Relaxed structures: I-42d ZnSnSb2(110) on F-43m InSb(110)

1 cell of ZnSnSb2(110) on 2 of InSb(110), with [1-1-1] along [1-1-2]; the film is strained by +3.8% and +3.5% in the plane and −1.9% along its normal. The learned potential PET-MAD placed the film on the substrate, for up to three pairs of terminations. DFT then relaxed up to 6 Å on each side of the interface, with the rest of the substrate held and the rest of the film rigid, and the same atoms of each slab alone.

The interface (20 In, 40 Sb, 10 Sn and 10 Zn atoms), relaxed in r2SCAN+rVV10:
80
Lattice="4.6157 6.5275 0 -4.6157 6.5275 0 0 0 56" pbc="T T F"
Sb 0 5.098 6.506
Sb 0 11.625 6.506
In -2.311 3.734 7.324
In 2.305 3.734 7.324
In 0.006 6.472 9.007
In 0.006 13 9.007
Sb -2.302 8.11 9.102
Sb 2.314 8.11 9.102
In -2.308 3.264 11.376
In 2.308 3.264 11.376
Sb 0 4.896 11.376
Sb 0 11.423 11.376
In 0 0 13.684
In 0 6.528 13.684
Sb -2.308 8.159 13.684
Sb 2.308 8.159 13.684
In -2.308 3.264 15.992
In 2.308 3.264 15.992
Sb 0 4.896 15.992
Sb 0 11.423 15.992
In 0 0 18.299
In 0 6.528 18.299
Sb -2.308 8.159 18.299
Sb 2.308 8.159 18.299
In -2.308 3.264 20.607
In 2.308 3.264 20.607
Sb 0 4.896 20.607
Sb 0 11.423 20.607
In 0 0 22.915
In 0 6.528 22.915
Sb -2.308 8.159 22.915
Sb 2.308 8.159 22.915
In -2.307 3.284 25.201
Sb 0.013 4.897 25.207
In -2.315 9.749 25.24
Sb -0.019 11.422 25.21
In -4.541 6.535 27.506
In -0.084 6.477 27.54
Sb 2.289 8.103 27.472
Sb -2.296 8.232 27.601
Sb -0.133 11.26 29.708
Sn -2.264 3.246 29.761
Zn 2.195 3.204 29.75
Sb 0.098 4.849 29.83
Sb -2.198 8.069 31.794
Zn -0.015 6.462 31.905
Sn -0.001 13.028 31.933
Sb 2.183 8.062 32.019
Sb -0.12 4.813 33.973
Sn -2.325 9.747 34.08
Zn 2.306 9.738 34.08
Sb 0.098 11.327 34.204
Sb 2.414 8.067 36.146
Sn -0.014 6.487 36.262
Zn -0.009 13.004 36.262
Sb -2.435 8.072 36.372
Sb -0.13 11.334 38.328
Zn -2.321 9.741 38.44
Sn 2.294 9.752 38.438
Sb 0.105 4.804 38.554
Sb -2.202 8.067 40.506
Zn -0.009 6.476 40.622
Sn -0.014 13.015 40.623
Sb 2.18 8.072 40.732
Sb -0.13 4.806 42.688
Zn 2.295 9.741 42.8
Sn -2.321 9.752 42.798
Sb 0.105 11.332 42.914
Sb 2.414 8.067 44.867
Sn -0.014 6.487 44.983
Zn -0.009 13.004 44.982
Sb -2.434 8.077 45.095
Sb -0.154 11.272 47.021
Sn 2.294 9.762 47.16
Sb 0.111 4.777 47.265
Zn -2.335 9.656 47.254
Sn 0.038 0.391 48.76
Zn -0.118 6.926 48.777
Sb 2.212 8.17 49.503
Sb -2.272 8.265 49.521

The strained slab of I-42d ZnSnSb2(110) alone (20 Sb, 10 Sn and 10 Zn atoms), relaxed in r2SCAN+rVV10:
40
Lattice="4.6157 6.5275 0 -4.6157 6.5275 0 0 0 33.6" pbc="T T F"
Sb 0.038 4.974 6.828
Sb -0.092 11.404 6.886
Sn -2.254 3.634 7.615
Zn 2.206 3.685 7.593
Zn -0.058 6.375 9.089
Sb -2.196 8.041 9.063
Sn -0.003 13.022 9.203
Sb 2.14 7.963 9.32
Sb -0.118 4.811 11.232
Sn -2.317 9.734 11.345
Zn 2.283 9.757 11.355
Sb 0.091 11.336 11.481
Sb 2.411 8.065 13.415
Sn -0.016 6.485 13.531
Zn -0.011 13.002 13.53
Sb -2.437 8.07 13.64
Sb -0.132 11.332 15.596
Zn -2.323 9.739 15.709
Sn 2.292 9.75 15.706
Sb 0.103 4.802 15.822
Sb -2.204 8.065 17.775
Zn -0.011 6.474 17.89
Sn -0.016 13.013 17.891
Sb 2.178 8.07 18
Sb -0.132 4.804 19.957
Zn 2.293 9.739 20.069
Sn -2.324 9.75 20.066
Sb 0.103 11.33 20.183
Sb 2.411 8.065 22.135
Sn -0.016 6.485 22.251
Zn -0.011 13.002 22.25
Sb -2.436 8.075 22.363
Sb -0.156 11.27 24.29
Sn 2.292 9.76 24.428
Sb 0.109 4.775 24.534
Zn -2.337 9.654 24.522
Sn 0.036 0.388 26.029
Zn -0.12 6.924 26.046
Sb 2.209 8.168 26.772
Sb -2.274 8.263 26.789
